Relaxed structures from a DFT study of these cases, among others:
- gaseous AlFCl2
- the vacancy left by removing a top Al atom (originally bonded to 4 F and 2 O) and 3 F on amorphous AlOF
- the reaction AlCl* + F* + SiCl4(g) → AlCl2* + SiFCl3(g) at a top Al atom (originally bonded to 4 F and 2 O) on amorphous AlOF
- the reaction Al* + 3 F* + 2 SiCl4(g) → Al vacancy + AlFCl2(g) + 2 SiFCl3(g) at a top Al atom (originally bonded to 4 F and 2 O) on amorphous AlOF
- the reaction Al* + 3 F* → Al vacancy + AlF3(g) at a top Al atom (originally bonded to 4 F and 2 O) on amorphous AlOF
- the reaction Al* + 3 F* + 2 HCl(g) → Al vacancy + AlFCl2(g) + 2 HF(g) at a top Al atom (originally bonded to 4 F and 2 O) on amorphous AlOF
- the reaction AlCl* + F* + HCl(g) → AlCl2* + HF(g) at a top Al atom (originally bonded to 4 F and 2 O) on amorphous AlOF
- the reaction AlCl2* + F* → Al vacancy + AlFCl2(g) at a top Al atom (originally bonded to 4 F and 2 O) on amorphous AlOF

They can include metastable forms and reference structures, such as a clean host or a free molecule. Learned potentials proposed many of the starting structures, and made any amorphous part.

A slab (Al36Cl2F34O36), relaxed in r2SCAN+rVV10 with the first 50 atoms held:
108
Lattice="11.8 0 0 0 11.8 0 0 0 30" pbc="T T F"
F 10.697 7.894 6
F 9.956 0.698 6.312
F 0.081 10.541 6.388
F 7.578 2.884 6.626
F 10.168 3.12 6.922
Al 11.182 9.065 7.038
F 0.736 4.896 7.112
F 4.406 11.67 7.09
F 0.494 1.266 7.216
F 5.581 4.692 7.21
Al 8.903 1.732 7.39
Al 10.992 11.716 7.613
F 3.149 5.864 7.743
O 7.801 0.434 7.751
O 10.007 10.14 7.834
Al 11.315 3.894 7.93
F 7.989 8.231 7.868
F 2.638 10.022 7.952
Al 6.657 3.512 8.078
O 0.449 8.503 8.326
O 5.63 2.116 8.474
Al 1.987 4.706 8.517
Al 3.735 11.307 8.586
O 10.121 1.186 8.706
Al 4.669 5.369 8.722
Al 6.506 0.613 8.793
F 8.25 3.054 8.789
O 0.904 3.211 8.783
F 10.396 4.955 8.819
Al 1.187 1.349 8.881
O 0.516 11.398 8.9
O 2.969 1.115 9.017
O 3.532 3.892 8.958
O 5.281 7.063 9.12
Al 8.951 9.459 9.069
Al 6.886 7.761 9.151
Al 1.305 9.852 9.228
F 1.041 6.029 9.378
O 5.343 11.234 9.398
Al 4.187 2.355 9.492
O 6.14 4.533 9.494
Al 11.675 7.544 9.806
O 9.956 8.141 9.762
O 7.263 9.385 9.835
O 7.86 6.577 10.014
F 2.766 10.49 10.148
Al 9.255 0.782 10.188
F 3.42 5.972 10.242
F 9.342 10.8 10.253
O 7.462 0.971 10.381
F 0.799 1.438 10.609
O 0.739 8.894 10.707
Al 5.921 10.291 10.815
Al 6.987 5.264 10.896
Al 4.431 7.232 10.891
O 4.871 8.917 10.987
O 4.97 2.047 11.077
O 11.003 6.397 11.143
Al 9.278 7.072 11.068
Al 6.714 2.116 11.538
F 2.455 3.447 11.513
O 10.046 1.227 11.613
F 0.034 3.503 11.706
O 7.509 3.695 11.737
O 5.581 6.072 11.685
O 4.703 11.159 11.996
F 2.674 1.109 12.126
Al 1.159 2.146 12.156
Al 11.674 5.186 12.196
O 3.198 7.792 12.199
Al 3.72 9.616 12.26
O 8.245 5.985 12.356
O 9.186 8.244 12.422
Al 0.619 9.372 12.386
F 6.929 9.908 12.356
Al 4.519 1.05 12.612
O 2.089 10.258 12.832
Al 10.571 0.281 12.919
O 1.447 5.426 12.916
O 10.965 10.27 12.883
O 6.356 1.285 13.08
Al 2.857 4.157 13.113
F 10.274 4.708 13.091
O 0.452 0.85 13.212
Al 8.359 4.417 13.23
F 0.692 7.879 13.248
Al 9.268 9.777 13.329
F 4.108 2.891 13.36
Al 5.464 6.003 13.434
Al 2.386 6.87 13.471
O 8.959 11.528 13.648
F 1.647 3.001 13.728
O 3.795 5.544 13.676
Al 8.186 7.34 13.681
F 4.639 9.334 13.833
F 6.574 4.735 13.935
O 6.358 7.456 13.869
Al 1.87 11.694 13.877
Al 6.409 9.273 14.005
F 3.55 0.459 14.149
Al 7.463 0.568 14.305
Cl 8.92 2.653 14.377
O 8.145 9.01 14.469
F 6.392 10.911 14.613
F 2.5 7.471 15.012
Cl 8.924 5.99 15.221
F 1.331 11.23 15.362
F 7.405 0.934 15.918

A slab (Al36Cl2F34O36), relaxed in r2SCAN+rVV10 with the first 50 atoms held:
108
Lattice="11.8 0 0 0 11.8 0 0 0 30" pbc="T T F"
F 10.697 7.894 6
F 9.956 0.698 6.312
F 0.081 10.541 6.388
F 7.578 2.884 6.626
F 10.168 3.12 6.922
Al 11.182 9.065 7.038
F 0.736 4.896 7.112
F 4.406 11.67 7.09
F 0.494 1.266 7.216
F 5.581 4.692 7.21
Al 8.903 1.732 7.39
Al 10.992 11.716 7.613
F 3.149 5.864 7.743
O 7.801 0.434 7.751
O 10.007 10.14 7.834
Al 11.315 3.894 7.93
F 7.989 8.231 7.868
F 2.638 10.022 7.952
Al 6.657 3.512 8.078
O 0.449 8.503 8.326
O 5.63 2.116 8.474
Al 1.987 4.706 8.517
Al 3.735 11.307 8.586
O 10.121 1.186 8.706
Al 4.669 5.369 8.722
Al 6.506 0.613 8.793
F 8.25 3.054 8.789
O 0.904 3.211 8.783
F 10.396 4.955 8.819
Al 1.187 1.349 8.881
O 0.516 11.398 8.9
O 2.969 1.115 9.017
O 3.532 3.892 8.958
O 5.281 7.063 9.12
Al 8.951 9.459 9.069
Al 6.886 7.761 9.151
Al 1.305 9.852 9.228
F 1.041 6.029 9.378
O 5.343 11.234 9.398
Al 4.187 2.355 9.492
O 6.14 4.533 9.494
Al 11.675 7.544 9.806
O 9.956 8.141 9.762
O 7.263 9.385 9.835
O 7.86 6.577 10.014
F 2.766 10.49 10.148
Al 9.255 0.782 10.188
F 3.42 5.972 10.242
F 9.342 10.8 10.253
O 7.462 0.971 10.381
F 0.789 1.446 10.607
O 0.74 8.894 10.707
Al 5.927 10.292 10.818
Al 6.997 5.255 10.918
Al 4.438 7.226 10.895
O 4.89 8.91 11.001
O 4.97 2.05 11.079
O 10.995 6.388 11.119
Al 9.275 7.064 11.054
Al 6.719 2.115 11.54
F 2.406 3.441 11.503
O 10.053 1.205 11.61
F 11.772 3.501 11.731
O 5.572 6.049 11.709
O 7.537 3.677 11.755
O 4.708 11.159 11.994
F 2.657 1.104 12.139
Al 1.128 2.146 12.16
Al 11.68 5.199 12.176
O 3.204 7.799 12.201
O 8.233 5.942 12.319
Al 3.734 9.613 12.271
O 9.186 8.211 12.423
Al 0.624 9.381 12.384
F 6.945 9.913 12.374
Al 4.516 1.051 12.608
O 2.098 10.257 12.835
Al 10.559 0.28 12.936
O 1.438 5.44 12.885
O 10.964 10.262 12.89
O 6.363 1.271 13.074
Al 2.824 4.167 13.099
O 0.445 0.841 13.216
Al 8.489 4.408 13.226
F 10.331 4.84 13.186
F 0.68 7.879 13.233
F 4.065 2.894 13.339
Al 9.28 9.742 13.335
Al 5.402 6.033 13.461
Al 2.363 6.884 13.463
F 1.612 3.017 13.724
O 3.734 5.568 13.671
Al 8.195 7.286 13.675
O 8.953 11.496 13.657
F 4.669 9.341 13.84
O 6.368 7.45 13.86
Al 1.882 11.704 13.867
Al 6.441 9.256 14.016
F 3.57 0.459 14.145
Al 7.465 0.551 14.288
Cl 9.182 2.612 14.291
Cl 6.478 4.421 14.501
O 8.177 8.954 14.487
F 8.822 6.072 14.708
F 6.444 10.887 14.666
F 2.481 7.511 14.996
F 1.359 11.247 15.361
F 7.38 1.087 15.847

A slab (Al36Cl2F34O36), relaxed in r2SCAN+rVV10 with the first 50 atoms held:
108
Lattice="11.8 0 0 0 11.8 0 0 0 30" pbc="T T F"
F 10.697 7.894 6
F 9.956 0.698 6.312
F 0.081 10.541 6.388
F 7.578 2.884 6.626
F 10.168 3.12 6.922
Al 11.182 9.065 7.038
F 0.736 4.896 7.112
F 4.406 11.67 7.09
F 0.494 1.266 7.216
F 5.581 4.692 7.21
Al 8.903 1.732 7.39
Al 10.992 11.716 7.613
F 3.149 5.864 7.743
O 7.801 0.434 7.751
O 10.007 10.14 7.834
Al 11.315 3.894 7.93
F 7.989 8.231 7.868
F 2.638 10.022 7.952
Al 6.657 3.512 8.078
O 0.449 8.503 8.326
O 5.63 2.116 8.474
Al 1.987 4.706 8.517
Al 3.735 11.307 8.586
O 10.121 1.186 8.706
Al 4.669 5.369 8.722
Al 6.506 0.613 8.793
F 8.25 3.054 8.789
O 0.904 3.211 8.783
F 10.396 4.955 8.819
Al 1.187 1.349 8.881
O 0.516 11.398 8.9
O 2.969 1.115 9.017
O 3.532 3.892 8.958
O 5.281 7.063 9.12
Al 8.951 9.459 9.069
Al 6.886 7.761 9.151
Al 1.305 9.852 9.228
F 1.041 6.029 9.378
O 5.343 11.234 9.398
Al 4.187 2.355 9.492
O 6.14 4.533 9.494
Al 11.675 7.544 9.806
O 9.956 8.141 9.762
O 7.263 9.385 9.835
O 7.86 6.577 10.014
F 2.766 10.49 10.148
Al 9.255 0.782 10.188
F 3.42 5.972 10.242
F 9.342 10.8 10.253
O 7.462 0.971 10.381
F 0.814 1.431 10.609
O 0.748 8.884 10.707
Al 5.93 10.301 10.815
Al 6.979 5.268 10.882
Al 4.438 7.241 10.889
O 4.892 8.922 10.992
O 4.945 2.038 11.065
Al 9.278 7.064 11.093
O 10.997 6.389 11.17
Al 6.679 2.11 11.504
F 2.51 3.438 11.49
O 10.056 1.27 11.596
F 0.097 3.571 11.565
O 7.44 3.695 11.684
O 5.595 6.086 11.686
O 4.701 11.167 11.982
F 2.674 1.11 12.145
Al 1.175 2.189 12.131
Al 11.759 5.209 12.196
O 3.237 7.813 12.22
Al 3.742 9.629 12.273
O 8.31 5.914 12.437
O 9.167 8.242 12.436
Al 0.632 9.374 12.386
F 6.962 9.988 12.351
Al 4.521 1.047 12.612
O 1.555 5.463 12.832
O 2.098 10.27 12.826
O 10.968 10.285 12.845
Al 10.606 0.299 12.877
O 6.331 1.292 13.043
Al 2.914 4.184 13.084
O 0.462 0.893 13.191
Al 8.184 4.275 13.244
F 0.711 7.882 13.249
Al 9.263 9.821 13.304
F 4.133 2.908 13.356
Al 5.479 6.07 13.438
Al 2.432 6.888 13.486
O 8.999 11.61 13.62
F 1.664 3.052 13.688
O 3.833 5.569 13.704
Al 8.194 7.353 13.738
Cl 10.526 4.399 13.81
O 6.364 7.535 13.825
Al 1.885 11.727 13.846
F 8.326 2.68 13.922
F 6.524 4.733 13.945
F 4.672 9.418 13.859
Al 6.446 9.367 14.014
F 3.57 0.468 14.15
Al 7.534 0.724 14.248
O 8.167 9.074 14.469
F 6.483 11.02 14.629
F 2.516 7.498 15.023
F 1.327 11.267 15.327
Cl 8.632 6.155 15.478
F 7.617 1.168 15.833

A slab (Al36Cl2F34O36), relaxed in r2SCAN+rVV10 with the first 50 atoms held:
108
Lattice="11.8 0 0 0 11.8 0 0 0 30" pbc="T T F"
F 10.697 7.894 6
F 9.956 0.698 6.312
F 0.081 10.541 6.388
F 7.578 2.884 6.626
F 10.168 3.12 6.922
Al 11.182 9.065 7.038
F 0.736 4.896 7.112
F 4.406 11.67 7.09
F 0.494 1.266 7.216
F 5.581 4.692 7.21
Al 8.903 1.732 7.39
Al 10.992 11.716 7.613
F 3.149 5.864 7.743
O 7.801 0.434 7.751
O 10.007 10.14 7.834
Al 11.315 3.894 7.93
F 7.989 8.231 7.868
F 2.638 10.022 7.952
Al 6.657 3.512 8.078
O 0.449 8.503 8.326
O 5.63 2.116 8.474
Al 1.987 4.706 8.517
Al 3.735 11.307 8.586
O 10.121 1.186 8.706
Al 4.669 5.369 8.722
Al 6.506 0.613 8.793
F 8.25 3.054 8.789
O 0.904 3.211 8.783
F 10.396 4.955 8.819
Al 1.187 1.349 8.881
O 0.516 11.398 8.9
O 2.969 1.115 9.017
O 3.532 3.892 8.958
O 5.281 7.063 9.12
Al 8.951 9.459 9.069
Al 6.886 7.761 9.151
Al 1.305 9.852 9.228
F 1.041 6.029 9.378
O 5.343 11.234 9.398
Al 4.187 2.355 9.492
O 6.14 4.533 9.494
Al 11.675 7.544 9.806
O 9.956 8.141 9.762
O 7.263 9.385 9.835
O 7.86 6.577 10.014
F 2.766 10.49 10.148
Al 9.255 0.782 10.188
F 3.42 5.972 10.242
F 9.342 10.8 10.253
O 7.462 0.971 10.381
F 0.818 1.458 10.611
O 0.758 8.877 10.706
Al 5.932 10.3 10.815
Al 6.982 5.272 10.896
Al 4.442 7.235 10.9
O 4.901 8.916 11.002
O 4.932 2.04 11.065
Al 9.277 7.055 11.084
O 10.995 6.384 11.179
Al 6.663 2.103 11.492
F 2.463 3.457 11.502
O 10.094 1.261 11.572
F 0.03 3.571 11.662
O 7.438 3.677 11.656
O 5.598 6.076 11.722
O 4.7 11.17 11.98
Al 1.163 2.195 12.148
F 2.669 1.12 12.153
Al 11.735 5.23 12.249
O 3.242 7.816 12.23
Al 3.756 9.629 12.284
F 6.965 10.005 12.345
O 8.322 5.864 12.408
O 9.154 8.24 12.409
Al 0.65 9.373 12.382
Al 4.515 1.049 12.614
O 2.111 10.27 12.832
O 10.986 10.276 12.83
Al 10.618 0.289 12.862
O 1.534 5.474 12.863
O 6.324 1.303 13.035
Al 2.895 4.197 13.097
Al 8.343 4.172 13.136
O 0.465 0.889 13.201
F 4.113 2.921 13.346
F 0.717 7.886 13.254
Al 9.282 9.81 13.285
Al 5.461 6.11 13.48
Al 2.422 6.903 13.498
O 9.017 11.592 13.587
F 8.551 2.498 13.664
F 1.654 3.058 13.71
O 3.809 5.591 13.707
Al 8.229 7.36 13.74
O 6.398 7.548 13.844
Cl 10.507 4.524 13.948
F 4.703 9.428 13.864
Al 1.891 11.728 13.852
Al 6.481 9.389 14.018
F 3.577 0.473 14.153
Al 7.576 0.742 14.19
O 8.191 9.094 14.46
Cl 6.596 4.512 14.575
F 6.523 11.048 14.63
F 8.887 6.511 15.004
F 2.527 7.533 15.027
F 1.345 11.269 15.337
F 7.635 1.307 15.739

A slab (Al36Cl2F34O36), relaxed in r2SCAN+rVV10 with the first 50 atoms held:
108
Lattice="11.8 0 0 0 11.8 0 0 0 30" pbc="T T F"
F 10.697 7.894 6
F 9.956 0.698 6.312
F 0.081 10.541 6.388
F 7.578 2.884 6.626
F 10.168 3.12 6.922
Al 11.182 9.065 7.038
F 0.736 4.896 7.112
F 4.406 11.67 7.09
F 0.494 1.266 7.216
F 5.581 4.692 7.21
Al 8.903 1.732 7.39
Al 10.992 11.716 7.613
F 3.149 5.864 7.743
O 7.801 0.434 7.751
O 10.007 10.14 7.834
Al 11.315 3.894 7.93
F 7.989 8.231 7.868
F 2.638 10.022 7.952
Al 6.657 3.512 8.078
O 0.449 8.503 8.326
O 5.63 2.116 8.474
Al 1.987 4.706 8.517
Al 3.735 11.307 8.586
O 10.121 1.186 8.706
Al 4.669 5.369 8.722
Al 6.506 0.613 8.793
F 8.25 3.054 8.789
O 0.904 3.211 8.783
F 10.396 4.955 8.819
Al 1.187 1.349 8.881
O 0.516 11.398 8.9
O 2.969 1.115 9.017
O 3.532 3.892 8.958
O 5.281 7.063 9.12
Al 8.951 9.459 9.069
Al 6.886 7.761 9.151
Al 1.305 9.852 9.228
F 1.041 6.029 9.378
O 5.343 11.234 9.398
Al 4.187 2.355 9.492
O 6.14 4.533 9.494
Al 11.675 7.544 9.806
O 9.956 8.141 9.762
O 7.263 9.385 9.835
O 7.86 6.577 10.014
F 2.766 10.49 10.148
Al 9.255 0.782 10.188
F 3.42 5.972 10.242
F 9.342 10.8 10.253
O 7.462 0.971 10.381
F 0.762 1.416 10.597
O 0.773 8.865 10.706
Al 5.945 10.317 10.827
Al 6.995 5.258 10.914
Al 4.464 7.214 10.93
O 4.941 2.054 11.056
Al 9.276 7.047 11.057
O 5.024 8.869 11.145
O 10.993 6.373 11.154
Al 6.676 2.146 11.478
F 2.444 3.418 11.501
O 10.033 1.157 11.645
F 0.037 3.454 11.699
O 7.508 3.673 11.722
O 5.578 6.029 11.721
F 2.68 1.08 12.043
O 4.697 11.133 12.031
Al 1.165 2.091 12.143
Al 11.641 5.131 12.199
F 7.192 10.588 12.185
O 3.251 7.759 12.258
O 8.215 5.935 12.354
O 9.129 8.204 12.405
Al 0.714 9.303 12.394
Al 3.853 9.55 12.426
Al 4.459 1.044 12.567
Al 10.632 0.171 12.891
O 1.42 5.373 12.921
O 2.162 10.183 12.907
O 11.038 10.158 12.901
O 6.305 1.258 12.986
F 10.225 4.571 13.047
Al 2.827 4.109 13.107
O 0.49 0.765 13.192
F 0.722 7.805 13.24
F 4.089 2.839 13.339
Al 8.331 4.352 13.271
Al 9.35 9.644 13.386
Al 7.363 0.007 13.542
Al 5.44 5.929 13.476
Al 2.387 6.807 13.489
Al 8.1 7.298 13.645
F 1.635 2.934 13.717
O 3.766 5.475 13.688
O 9.074 11.404 13.663
F 6.537 4.639 13.932
Al 1.866 11.612 13.932
O 6.327 7.33 14.019
F 4.758 9.34 13.974
F 3.503 0.466 14.136
Cl 8.684 2.539 14.459
O 8.131 8.946 14.477
F 6.525 10.911 14.746
Al 6.331 8.993 14.854
F 2.491 7.414 15.026
Cl 8.946 5.937 15.16
F 1.291 11.191 15.413
F 5.951 8.841 16.439

A slab (Al36Cl2F34O36), relaxed in r2SCAN+rVV10 with the first 50 atoms held:
108
Lattice="11.8 0 0 0 11.8 0 0 0 30" pbc="T T F"
F 10.697 7.894 6
F 9.956 0.698 6.312
F 0.081 10.541 6.388
F 7.578 2.884 6.626
F 10.168 3.12 6.922
Al 11.182 9.065 7.038
F 0.736 4.896 7.112
F 4.406 11.67 7.09
F 0.494 1.266 7.216
F 5.581 4.692 7.21
Al 8.903 1.732 7.39
Al 10.992 11.716 7.613
F 3.149 5.864 7.743
O 7.801 0.434 7.751
O 10.007 10.14 7.834
Al 11.315 3.894 7.93
F 7.989 8.231 7.868
F 2.638 10.022 7.952
Al 6.657 3.512 8.078
O 0.449 8.503 8.326
O 5.63 2.116 8.474
Al 1.987 4.706 8.517
Al 3.735 11.307 8.586
O 10.121 1.186 8.706
Al 4.669 5.369 8.722
Al 6.506 0.613 8.793
F 8.25 3.054 8.789
O 0.904 3.211 8.783
F 10.396 4.955 8.819
Al 1.187 1.349 8.881
O 0.516 11.398 8.9
O 2.969 1.115 9.017
O 3.532 3.892 8.958
O 5.281 7.063 9.12
Al 8.951 9.459 9.069
Al 6.886 7.761 9.151
Al 1.305 9.852 9.228
F 1.041 6.029 9.378
O 5.343 11.234 9.398
Al 4.187 2.355 9.492
O 6.14 4.533 9.494
Al 11.675 7.544 9.806
O 9.956 8.141 9.762
O 7.263 9.385 9.835
O 7.86 6.577 10.014
F 2.766 10.49 10.148
Al 9.255 0.782 10.188
F 3.42 5.972 10.242
F 9.342 10.8 10.253
O 7.462 0.971 10.381
F 0.761 1.426 10.598
O 0.759 8.871 10.701
Al 6.98 5.273 10.918
Al 4.454 7.237 10.922
Al 5.997 10.329 10.859
O 4.943 2.067 11.06
Al 9.254 7.068 11.055
O 5.02 8.894 11.139
O 10.955 6.368 11.18
Al 6.68 2.147 11.469
F 2.412 3.448 11.511
O 10.012 1.225 11.64
F 0.006 3.461 11.718
O 5.563 6.048 11.722
O 7.501 3.683 11.763
O 4.731 11.16 12.022
F 2.681 1.103 12.055
Al 1.159 2.109 12.142
Al 11.577 5.124 12.234
F 7.354 10.458 12.156
O 3.244 7.788 12.253
O 9.018 8.253 12.342
O 8.177 5.971 12.367
Al 0.594 9.374 12.37
Al 3.822 9.593 12.384
Al 4.478 1.057 12.575
O 10.865 10.223 12.733
Al 10.614 0.211 12.872
O 1.358 5.401 12.945
O 2.101 10.214 12.869
O 6.313 1.322 13.006
Al 2.79 4.141 13.118
F 10.139 4.486 13.074
Al 8.974 9.862 13.088
O 0.475 0.788 13.188
F 0.678 7.872 13.222
F 4.063 2.878 13.346
Al 8.259 4.428 13.293
Al 5.387 5.979 13.475
Al 2.329 6.859 13.469
Al 8.037 7.394 13.619
F 1.609 2.956 13.726
O 3.717 5.516 13.682
O 9.049 11.586 13.705
F 6.487 4.678 13.945
Al 1.862 11.638 13.912
Al 7.503 0.556 14.012
O 6.263 7.374 14.038
F 4.747 9.468 13.964
F 3.511 0.472 14.13
O 8.01 9.066 14.381
Cl 8.466 2.56 14.722
Al 6.274 9.082 14.828
F 6.593 11.202 14.889
F 2.45 7.461 15.009
Cl 8.889 5.977 15.137
F 1.299 11.232 15.403
F 5.913 8.981 16.423

A slab (Al36Cl2F34O36), relaxed in r2SCAN+rVV10 with the first 50 atoms held:
108
Lattice="11.8 0 0 0 11.8 0 0 0 30" pbc="T T F"
F 10.697 7.894 6
F 9.956 0.698 6.312
F 0.081 10.541 6.388
F 7.578 2.884 6.626
F 10.168 3.12 6.922
Al 11.182 9.065 7.038
F 0.736 4.896 7.112
F 4.406 11.67 7.09
F 0.494 1.266 7.216
F 5.581 4.692 7.21
Al 8.903 1.732 7.39
Al 10.992 11.716 7.613
F 3.149 5.864 7.743
O 7.801 0.434 7.751
O 10.007 10.14 7.834
Al 11.315 3.894 7.93
F 7.989 8.231 7.868
F 2.638 10.022 7.952
Al 6.657 3.512 8.078
O 0.449 8.503 8.326
O 5.63 2.116 8.474
Al 1.987 4.706 8.517
Al 3.735 11.307 8.586
O 10.121 1.186 8.706
Al 4.669 5.369 8.722
Al 6.506 0.613 8.793
F 8.25 3.054 8.789
O 0.904 3.211 8.783
F 10.396 4.955 8.819
Al 1.187 1.349 8.881
O 0.516 11.398 8.9
O 2.969 1.115 9.017
O 3.532 3.892 8.958
O 5.281 7.063 9.12
Al 8.951 9.459 9.069
Al 6.886 7.761 9.151
Al 1.305 9.852 9.228
F 1.041 6.029 9.378
O 5.343 11.234 9.398
Al 4.187 2.355 9.492
O 6.14 4.533 9.494
Al 11.675 7.544 9.806
O 9.956 8.141 9.762
O 7.263 9.385 9.835
O 7.86 6.577 10.014
F 2.766 10.49 10.148
Al 9.255 0.782 10.188
F 3.42 5.972 10.242
F 9.342 10.8 10.253
O 7.462 0.971 10.381
F 0.762 1.416 10.597
O 0.773 8.865 10.706
Al 5.945 10.317 10.827
Al 6.995 5.258 10.914
Al 4.464 7.214 10.93
O 4.941 2.054 11.056
Al 9.276 7.047 11.057
O 5.024 8.869 11.145
O 10.993 6.373 11.154
Al 6.676 2.146 11.478
F 2.444 3.418 11.502
O 10.033 1.157 11.645
F 0.037 3.454 11.699
O 7.508 3.673 11.722
O 5.578 6.029 11.72
F 2.68 1.079 12.043
O 4.698 11.133 12.031
Al 1.164 2.091 12.143
Al 11.641 5.131 12.199
F 7.191 10.588 12.185
O 3.251 7.759 12.258
O 8.216 5.935 12.354
O 9.129 8.204 12.405
Al 0.714 9.303 12.394
Al 3.853 9.55 12.426
Al 4.459 1.044 12.567
Al 10.632 0.171 12.891
O 1.42 5.374 12.921
O 2.162 10.182 12.907
O 11.038 10.158 12.901
O 6.305 1.257 12.986
F 10.225 4.571 13.047
Al 2.827 4.109 13.107
O 0.49 0.765 13.192
F 0.722 7.805 13.24
F 4.089 2.839 13.34
Al 8.331 4.352 13.271
Al 9.35 9.644 13.386
Al 7.363 0.007 13.542
Al 5.44 5.929 13.476
Al 2.387 6.807 13.489
Al 8.1 7.298 13.645
F 1.635 2.934 13.717
O 3.766 5.475 13.688
O 9.074 11.404 13.663
F 6.537 4.639 13.932
Al 1.866 11.612 13.931
O 6.327 7.331 14.019
F 4.758 9.34 13.974
F 3.503 0.466 14.137
Cl 8.685 2.539 14.458
O 8.131 8.946 14.477
F 6.525 10.911 14.746
Al 6.332 8.994 14.854
F 2.491 7.414 15.026
Cl 8.947 5.937 15.16
F 1.292 11.191 15.413
F 5.951 8.841 16.44

A slab (Al36Cl2F34O36), relaxed in r2SCAN+rVV10 with the first 50 atoms held:
108
Lattice="11.8 0 0 0 11.8 0 0 0 30" pbc="T T F"
F 10.697 7.894 6
F 9.956 0.698 6.312
F 0.081 10.541 6.388
F 7.578 2.884 6.626
F 10.168 3.12 6.922
Al 11.182 9.065 7.038
F 0.736 4.896 7.112
F 4.406 11.67 7.09
F 0.494 1.266 7.216
F 5.581 4.692 7.21
Al 8.903 1.732 7.39
Al 10.992 11.716 7.613
F 3.149 5.864 7.743
O 7.801 0.434 7.751
O 10.007 10.14 7.834
Al 11.315 3.894 7.93
F 7.989 8.231 7.868
F 2.638 10.022 7.952
Al 6.657 3.512 8.078
O 0.449 8.503 8.326
O 5.63 2.116 8.474
Al 1.987 4.706 8.517
Al 3.735 11.307 8.586
O 10.121 1.186 8.706
Al 4.669 5.369 8.722
Al 6.506 0.613 8.793
F 8.25 3.054 8.789
O 0.904 3.211 8.783
F 10.396 4.955 8.819
Al 1.187 1.349 8.881
O 0.516 11.398 8.9
O 2.969 1.115 9.017
O 3.532 3.892 8.958
O 5.281 7.063 9.12
Al 8.951 9.459 9.069
Al 6.886 7.761 9.151
Al 1.305 9.852 9.228
F 1.041 6.029 9.378
O 5.343 11.234 9.398
Al 4.187 2.355 9.492
O 6.14 4.533 9.494
Al 11.675 7.544 9.806
O 9.956 8.141 9.762
O 7.263 9.385 9.835
O 7.86 6.577 10.014
F 2.766 10.49 10.148
Al 9.255 0.782 10.188
F 3.42 5.972 10.242
F 9.342 10.8 10.253
O 7.462 0.971 10.381
F 0.747 1.424 10.594
O 0.77 8.87 10.706
Al 5.941 10.307 10.817
Al 7.006 5.244 10.932
Al 4.469 7.205 10.934
Al 9.275 7.042 11.045
O 4.953 2.049 11.062
O 10.993 6.371 11.119
O 5.025 8.863 11.145
Al 6.694 2.144 11.501
F 2.398 3.409 11.485
O 10.036 1.132 11.646
F 11.772 3.451 11.722
O 5.572 6.007 11.742
O 7.534 3.663 11.76
F 2.664 1.075 12.047
O 4.706 11.131 12.037
Al 1.133 2.089 12.148
Al 11.664 5.152 12.16
F 7.182 10.534 12.18
O 8.222 5.905 12.305
O 3.254 7.762 12.258
O 9.153 8.168 12.427
Al 0.718 9.311 12.394
Al 3.863 9.543 12.438
Al 4.452 1.044 12.565
Al 10.613 0.167 12.917
O 1.425 5.389 12.872
O 2.17 10.18 12.913
O 11.047 10.151 12.933
O 6.328 1.241 13.008
Al 2.799 4.118 13.085
O 0.481 0.756 13.199
F 10.321 4.758 13.165
F 0.707 7.801 13.223
F 4.042 2.833 13.314
Al 8.476 4.388 13.298
Al 9.38 9.595 13.429
Al 5.38 5.955 13.5
Al 2.366 6.819 13.478
Al 7.345 11.738 13.513
Al 8.127 7.228 13.648
F 1.6 2.954 13.708
O 3.708 5.497 13.683
O 9.053 11.358 13.667
Al 1.868 11.615 13.929
O 6.353 7.32 13.993
F 4.782 9.312 13.976
F 3.511 0.465 14.135
Cl 9.056 2.553 14.377
Cl 6.405 4.3 14.492
O 8.198 8.849 14.539
F 8.761 5.931 14.643
F 6.558 10.837 14.747
Al 6.37 8.945 14.864
F 2.462 7.444 15.012
F 1.31 11.199 15.418
F 5.963 8.779 16.442
